Relaxed crystal structures

CaSn3S4 (R-3m), relaxed in r2SCAN:
{"group": "R-3m", "cell": {"a": 4.101, "c": 40.41}, "sites": [["Ca", "3a", 0, 0, 0], ["Sn", "3b", 0, 0, 0.5], ["Sn", "6c", 0, 0, 0.2504], ["S", "6c", 0, 0, 0.1248], ["S", "6c", 0, 0, 0.373]]}

Bi3S4Cl (P21/m), relaxed in r2SCAN:
{"group": "P2_1/m", "cell": {"a": 7.437, "b": 4.01, "c": 17.949, "beta": 80.84}, "sites": [["Bi", "2e", 0.7616, 0.75, 1.0033], ["Bi", "2e", 0.0751, 0.75, 0.1999], ["Bi", "2e", 1.0031, 0.75, 0.5962], ["S", "2e", 0.6393, 0.25, 0.9185], ["S", "2e", 0.9256, 0.25, 0.0907], ["S", "2e", 0.2324, 0.25, 0.2631], ["S", "2e", 0.8032, 0.25, 0.557], ["Cl", "2e", 0.212, 0.25, 0.6773]]}

Bi3S4Cl (P21/m), relaxed in r2SCAN:
{"group": "P2_1/m", "cell": {"a": 10.332, "b": 3.986, "c": 11.183, "beta": 109.94}, "sites": [["Bi", "2e", 0.0263, 0.25, 0.6853], ["Bi", "2e", 0.1892, 0.75, 0.0227], ["Bi", "2e", 0.5898, 0.75, 0.3939], ["S", "2e", 0.1472, 0.75, 0.6028], ["S", "2e", 0.2546, 0.25, 0.8884], ["S", "2e", 0.9444, 0.75, 0.8536], ["S", "2e", 0.3494, 0.75, 0.4264], ["Cl", "2e", 0.4545, 0.25, 0.2087]]}

Bi3S4Br (C2/m), relaxed in r2SCAN:
{"group": "C2/m", "cell": {"a": 15.813, "b": 4.078, "c": 10.35, "beta": 123.85}, "sites": [["Bi", "2a", 0, 0, 0], ["Bi", "4i", 0.5941, 0, 0.3783], ["S", "4i", 0.5713, 0, 0.8943], ["S", "4i", 0.175, 0, 0.3096], ["Br", "2c", 0, 0, 0.5]]}

Bi3S4Cl (C2/m), relaxed in r2SCAN:
{"group": "C2/m", "cell": {"a": 17.661, "b": 4.009, "c": 18.256, "beta": 130.87}, "sites": [["Bi", "4i", 0.6195, 0, 0.8946], ["Bi", "4i", 0.7749, 0, 0.2151], ["Bi", "4i", 0.773, 0, 0.6121], ["S", "4i", 0.063, 0, 0.7651], ["S", "4i", 0.2012, 0, 0.0504], ["S", "4i", 0.3508, 0, 0.3426], ["S", "4i", 0.1583, 0, 0.4974], ["Cl", "4i", 0.3969, 0, 0.7874]]}

Bi3S4Cl (R3m), relaxed in r2SCAN:
{"group": "R3m", "cell": {"a": 4.037, "c": 48.033}, "sites": [["Bi", "3a", 0, 0, 0.3727], ["Bi", "3a", 0, 0, 0.4966], ["Bi", "3a", 0, 0, 0.6281], ["S", "3a", 0, 0, 0.0005], ["S", "3a", 0, 0, 0.7357], ["S", "3a", 0, 0, 0.1339], ["S", "3a", 0, 0, 0.2652], ["Cl", "3a", 0, 0, 0.8667]]}
